Relaxed structures: ZrPd2Si2

One point defect at a time was put into ZrPd2Si2: Si vacancy; Zr vacancy; N interstitial. The perfect cell has 25 atoms. Its lattice was held, and the atoms relaxed.

A neutral Si vacancy in ZrPd2Si2 (I4/mmm), 25-atom cell, relaxed in r2SCAN:
{"group": "I4", "cell": {"a": 8.79, "c": 10.216}, "sites": [["Pd", "4b", 0, 0.5, 0.4522], ["Pd", "8c", 0.0981, 0.1988, 0.9427], ["Pd", "8c", 0.0981, 0.1965, 0.4591], ["Si", "2a", 0, 0, 0.7794], ["Si", "8c", 0.0979, 0.705, 0.3143], ["Si", "8c", 0.1018, 0.7037, 0.0888], ["Zr", "2a", 0, 0, 0.2042], ["Zr", "8c", 0.1048, 0.6931, 0.7011]]}

A neutral Si vacancy in ZrPd2Si2 (I4/mmm), 25-atom cell, relaxed in PBEsol:
{"group": "I4", "cell": {"a": 8.732, "c": 10.188}, "sites": [["Pd", "4b", 0, 0.5, 0.4519], ["Pd", "8c", 0.0979, 0.1959, 0.4611], ["Pd", "8c", 0.0983, 0.1984, 0.9415], ["Si", "2a", 0, 0, 0.7771], ["Si", "8c", 0.0975, 0.7059, 0.3146], ["Si", "8c", 0.101, 0.7044, 0.0887], ["Zr", "2a", 0, 0, 0.2045], ["Zr", "8c", 0.1042, 0.6927, 0.7006]]}

A neutral Zr vacancy in ZrPd2Si2 (I4/mmm), 25-atom cell, relaxed in r2SCAN:
{"group": "I4/m", "cell": {"a": 8.79, "c": 10.216}, "sites": [["Pd", "4d", 0, 0.5, 0.25], ["Pd", "16i", 0.1003, 0.2016, 0.2501], ["Si", "4e", 0, 0, 0.388], ["Si", "16i", 0.0992, 0.7005, 0.1113], ["Zr", "8h", 0.1057, 0.7008, 0.5]]}

A neutral Zr vacancy in ZrPd2Si2 (I4/mmm), 25-atom cell, relaxed in PBEsol:
{"group": "I4/m", "cell": {"a": 8.732, "c": 10.188}, "sites": [["Pd", "4d", 0, 0.5, 0.25], ["Pd", "16i", 0.1005, 0.2017, 0.2508], ["Si", "4e", 0, 0, 0.3882], ["Si", "16i", 0.0986, 0.7013, 0.1113], ["Zr", "8h", 0.1047, 0.7011, 0.5]]}

A neutral N interstitial in ZrPd2Si2 (I4/mmm), 25-atom cell, relaxed in r2SCAN:
26
Lattice="1.9654 5.8963 -5.1082 5.8963 -1.9654 -5.1082 -5.8963 1.9654 -5.1082" pbc="T T T"
Pd 1.966 3.958 -12.918
Pd -0.012 5.892 -12.724
Zr 0.117 3.907 -10.315
Zr 3.92 3.972 -10.315
Si 1.94 1.983 -9.185
Si 5.915 2.009 -9.186
Si -1.997 6.006 -9.178
Si -1.96 1.906 -9.128
Pd 3.925 2.03 -7.955
Pd -0.012 5.892 -7.905
Pd -0.021 1.992 -7.812
Pd 1.982 0.046 -7.678
Pd 1.966 3.958 -7.711
Pd -1.972 3.995 -7.566
Si 3.936 -0.06 -6.393
Si 0.018 0.03 -6.333
Si -3.956 3.948 -6.336
Si 0.019 3.975 -6.335
Si 3.9 4.041 -6.343
N 3.96 1.317 -5.206
Zr -1.966 1.975 -5.206
Zr 1.888 1.964 -5.206
Si 0.017 0.03 -4.08
Pd 1.982 0.046 -2.735
Pd -0.021 1.992 -2.6
Zr 0.017 0.022 -0.098

A neutral N interstitial in ZrPd2Si2 (I4/mmm), 25-atom cell, relaxed in PBEsol:
26
Lattice="1.9526 5.8579 -5.094 5.8579 -1.9526 -5.094 -5.8579 1.9526 -5.094" pbc="T T T"
Pd 1.954 3.929 -12.87
Pd -0.01 5.856 -12.706
Zr 0.126 3.884 -10.286
Zr 3.902 3.944 -10.286
Si 1.933 1.966 -9.159
Si 5.874 1.996 -9.159
Si -1.949 1.906 -9.105
Si -1.983 5.949 -9.149
Pd 3.9 2.01 -7.908
Pd -0.01 5.856 -7.866
Pd -0.019 1.978 -7.783
Pd 1.966 0.04 -7.673
Pd 1.954 3.929 -7.702
Pd -1.958 3.963 -7.57
Si 3.908 -0.046 -6.373
Si 0.017 0.026 -6.317
Si -3.925 3.918 -6.319
Si 0.016 3.949 -6.319
Si 3.875 3.996 -6.329
N 3.929 1.363 -5.192
Zr -1.949 1.959 -5.192
Zr 1.859 1.953 -5.192
Si 0.017 0.026 -4.067
Pd 1.966 0.04 -2.711
Pd -0.019 1.978 -2.601
Zr 0.01 0.023 -0.098
